Relaxed structures from a DFT study of HCOOH adsorbed on bare Cu(111)

They can include metastable forms and reference structures, such as a clean host or a free molecule. Learned potentials proposed many of the starting structures, and made any amorphous part.

A slab (CCu64H2O2), relaxed in r2SCAN+rVV10 with the first 32 atoms held:
69
Lattice="10.07 0 0 -5.035 8.7209 0 0 0 23" pbc="T T F"
Cu 0 1.454 5
Cu 2.518 1.454 5
Cu 5.035 1.454 5
Cu 7.553 1.454 5
Cu -1.259 3.634 5
Cu 1.259 3.634 5
Cu 3.776 3.634 5
Cu 6.294 3.634 5
Cu -2.518 5.814 5
Cu 0 5.814 5
Cu 2.518 5.814 5
Cu 5.035 5.814 5
Cu -3.776 7.994 5
Cu -1.259 7.994 5
Cu 1.259 7.994 5
Cu 3.776 7.994 5
Cu 1.259 0.727 7.056
Cu 3.776 0.727 7.056
Cu 6.294 0.727 7.056
Cu 8.811 0.727 7.056
Cu 0 2.907 7.056
Cu 2.518 2.907 7.056
Cu 5.035 2.907 7.056
Cu 7.553 2.907 7.056
Cu -1.259 5.087 7.056
Cu 1.259 5.087 7.056
Cu 3.776 5.087 7.056
Cu 6.294 5.087 7.056
Cu -2.518 7.267 7.056
Cu 0 7.267 7.056
Cu 2.518 7.267 7.056
Cu 5.035 7.267 7.056
Cu 2.495 0.011 9.122
Cu 4.984 0.012 9.121
Cu 7.517 0.023 9.091
Cu 10.034 0.023 9.09
Cu 1.22 2.201 9.087
Cu 3.739 2.203 9.085
Cu 6.261 2.203 9.089
Cu 8.775 2.201 9.095
Cu -0.037 4.38 9.092
Cu 2.481 4.38 9.097
Cu 4.998 4.381 9.099
Cu 7.517 4.38 9.093
Cu -1.296 6.578 9.127
Cu 1.224 6.561 9.094
Cu 3.74 6.562 9.096
Cu 6.257 6.562 9.094
Cu -0.045 1.481 11.123
Cu 2.467 1.502 11.105
Cu 4.994 1.501 11.1
Cu 7.508 1.481 11.125
Cu -1.304 3.657 11.124
Cu 1.213 3.658 11.131
Cu 3.73 3.658 11.136
Cu 6.248 3.659 11.133
Cu -2.579 5.823 11.11
Cu -0.03 5.822 11.11
Cu 2.478 5.837 11.126
Cu 4.984 5.838 11.13
Cu -3.843 8.019 11.112
Cu 1.235 8.02 11.112
Cu 3.731 8.022 11.129
Cu -1.303 8.031 11.258
H 3.759 1.437 13.163
O -1.3 7.78 13.343
O 3.765 1.181 14.128
C -1.282 8.599 14.247
H -1.274 8.289 15.298

A slab (CCu64H2O2), relaxed in r2SCAN+rVV10 with the first 32 atoms held:
69
Lattice="10.07 0 0 -5.035 8.7209 0 0 0 23" pbc="T T F"
Cu 0 1.454 5
Cu 2.518 1.454 5
Cu 5.035 1.454 5
Cu 7.553 1.454 5
Cu -1.259 3.634 5
Cu 1.259 3.634 5
Cu 3.776 3.634 5
Cu 6.294 3.634 5
Cu -2.518 5.814 5
Cu 0 5.814 5
Cu 2.518 5.814 5
Cu 5.035 5.814 5
Cu -3.776 7.994 5
Cu -1.259 7.994 5
Cu 1.259 7.994 5
Cu 3.776 7.994 5
Cu 1.259 0.727 7.056
Cu 3.776 0.727 7.056
Cu 6.294 0.727 7.056
Cu 8.811 0.727 7.056
Cu 0 2.907 7.056
Cu 2.518 2.907 7.056
Cu 5.035 2.907 7.056
Cu 7.553 2.907 7.056
Cu -1.259 5.087 7.056
Cu 1.259 5.087 7.056
Cu 3.776 5.087 7.056
Cu 6.294 5.087 7.056
Cu -2.518 7.267 7.056
Cu 0 7.267 7.056
Cu 2.518 7.267 7.056
Cu 5.035 7.267 7.056
Cu 2.48 0.021 9.095
Cu 4.995 0.021 9.086
Cu 7.516 0.023 9.084
Cu 10.037 0.022 9.089
Cu 1.223 2.2 9.093
Cu 3.739 2.2 9.093
Cu 6.257 2.2 9.097
Cu 8.774 2.201 9.099
Cu -0.038 4.382 9.094
Cu 2.479 4.398 9.127
Cu 4.999 4.381 9.094
Cu 7.516 4.382 9.096
Cu -1.296 6.564 9.09
Cu 1.235 6.552 9.121
Cu 3.724 6.553 9.122
Cu 6.257 6.563 9.092
Cu -0.047 1.478 11.133
Cu 2.471 1.477 11.124
Cu 4.988 1.478 11.131
Cu 7.505 1.478 11.136
Cu 1.196 3.643 11.11
Cu 3.745 3.643 11.111
Cu -1.311 3.658 11.13
Cu 6.253 3.657 11.127
Cu -2.564 5.841 11.129
Cu -0.069 5.839 11.111
Cu 5.009 5.84 11.113
Cu -3.822 8.021 11.125
Cu -1.305 8.022 11.122
Cu 1.207 8.043 11.102
Cu 3.734 8.042 11.102
Cu 2.471 5.851 11.258
H 2.469 7.984 13.157
O 2.443 5.607 13.342
O 2.449 7.73 14.122
C 2.433 6.428 14.245
H 2.407 6.12 15.296

A slab (CCu64H2O2), relaxed in rev-vdW-DF2 with the first 32 atoms held:
69
Lattice="10.204 0 0 -5.102 8.8369 0 0 0 23.3059" pbc="T T F"
Cu 0 1.473 5.066
Cu 2.551 1.473 5.066
Cu 5.102 1.473 5.066
Cu 7.653 1.473 5.066
Cu -1.276 3.682 5.066
Cu 1.276 3.682 5.066
Cu 3.826 3.682 5.066
Cu 6.378 3.682 5.066
Cu -2.551 5.891 5.066
Cu 0 5.891 5.066
Cu 2.551 5.891 5.066
Cu 5.102 5.891 5.066
Cu -3.826 8.1 5.066
Cu -1.276 8.1 5.066
Cu 1.276 8.1 5.066
Cu 3.826 8.1 5.066
Cu 1.276 0.737 7.15
Cu 3.826 0.737 7.15
Cu 6.378 0.737 7.15
Cu 8.928 0.737 7.15
Cu 0 2.946 7.15
Cu 2.551 2.946 7.15
Cu 5.102 2.946 7.15
Cu 7.653 2.946 7.15
Cu -1.276 5.155 7.15
Cu 1.276 5.155 7.15
Cu 3.826 5.155 7.15
Cu 6.378 5.155 7.15
Cu -2.551 7.364 7.15
Cu 0 7.364 7.15
Cu 2.552 7.364 7.15
Cu 5.102 7.364 7.15
Cu 2.531 0.01 9.239
Cu 5.053 0.011 9.24
Cu 7.62 0.021 9.21
Cu 10.17 0.022 9.209
Cu 1.238 2.229 9.204
Cu 3.793 2.232 9.202
Cu 6.348 2.23 9.207
Cu 8.894 2.229 9.214
Cu -0.035 4.438 9.21
Cu 2.517 4.438 9.215
Cu 5.068 4.438 9.217
Cu 7.62 4.437 9.211
Cu 1.243 6.647 9.212
Cu 3.793 6.648 9.214
Cu 6.343 6.647 9.212
Cu -1.31 6.665 9.246
Cu 2.505 1.52 11.248
Cu 5.065 1.518 11.248
Cu -0.041 1.498 11.271
Cu 7.613 1.498 11.274
Cu -1.316 3.704 11.273
Cu 1.234 3.705 11.278
Cu 3.784 3.705 11.282
Cu 6.337 3.705 11.28
Cu -2.607 5.9 11.257
Cu -0.027 5.899 11.258
Cu 2.515 5.912 11.275
Cu 5.056 5.913 11.278
Cu -3.888 8.123 11.259
Cu 1.254 8.124 11.26
Cu 3.785 8.126 11.277
Cu -1.316 8.137 11.407
H 3.778 1.462 13.328
O -1.336 7.912 13.557
O 3.767 1.225 14.308
C -1.343 8.752 14.452
H -1.356 8.464 15.517

A slab (CCu64H2O2), relaxed in vdW-DF2 with the first 32 atoms held:
69
Lattice="10.6168 0 0 -5.3084 9.1944 0 0 0 24.2489" pbc="T T F"
Cu 0 1.533 5.271
Cu 2.655 1.533 5.271
Cu 5.308 1.533 5.271
Cu 7.963 1.533 5.271
Cu -1.327 3.831 5.271
Cu 1.327 3.831 5.271
Cu 3.981 3.831 5.271
Cu 6.636 3.831 5.271
Cu -2.655 6.13 5.271
Cu 0 6.13 5.271
Cu 2.655 6.13 5.271
Cu 5.308 6.13 5.271
Cu -3.981 8.428 5.271
Cu -1.327 8.428 5.271
Cu 1.327 8.428 5.271
Cu 3.981 8.428 5.271
Cu 1.327 0.766 7.439
Cu 3.981 0.766 7.439
Cu 6.636 0.766 7.439
Cu 9.289 0.766 7.439
Cu 0 3.065 7.439
Cu 2.655 3.065 7.439
Cu 5.308 3.065 7.439
Cu 7.963 3.065 7.439
Cu -1.327 5.363 7.439
Cu 1.327 5.363 7.439
Cu 3.981 5.363 7.439
Cu 6.636 5.363 7.439
Cu -2.655 7.662 7.439
Cu 0 7.662 7.439
Cu 2.655 7.662 7.439
Cu 5.308 7.662 7.439
Cu 2.639 0.006 9.606
Cu 5.271 0.006 9.609
Cu 7.938 0.015 9.582
Cu 10.591 0.016 9.58
Cu 1.299 2.312 9.577
Cu 3.957 2.315 9.574
Cu 6.614 2.313 9.58
Cu 9.265 2.312 9.587
Cu -0.026 4.61 9.582
Cu 2.63 4.611 9.588
Cu 5.283 4.611 9.588
Cu 7.939 4.609 9.582
Cu -1.353 6.923 9.615
Cu 1.303 6.909 9.584
Cu 3.957 6.91 9.586
Cu 6.61 6.909 9.583
Cu -0.025 1.547 11.738
Cu 7.937 1.546 11.739
Cu 2.624 1.567 11.715
Cu 5.284 1.564 11.72
Cu -1.352 3.842 11.739
Cu 1.301 3.843 11.743
Cu 3.954 3.845 11.747
Cu 6.609 3.843 11.743
Cu -2.694 6.128 11.723
Cu -0.013 6.128 11.723
Cu 2.633 6.141 11.741
Cu 5.278 6.141 11.743
Cu -4.027 8.441 11.723
Cu 1.317 8.442 11.726
Cu 3.955 8.443 11.742
Cu -1.355 8.449 11.835
H 3.895 1.423 14.068
O -1.41 8.218 14.272
O 3.859 1.188 15.03
C -1.451 9.044 15.171
H -1.495 8.775 16.231
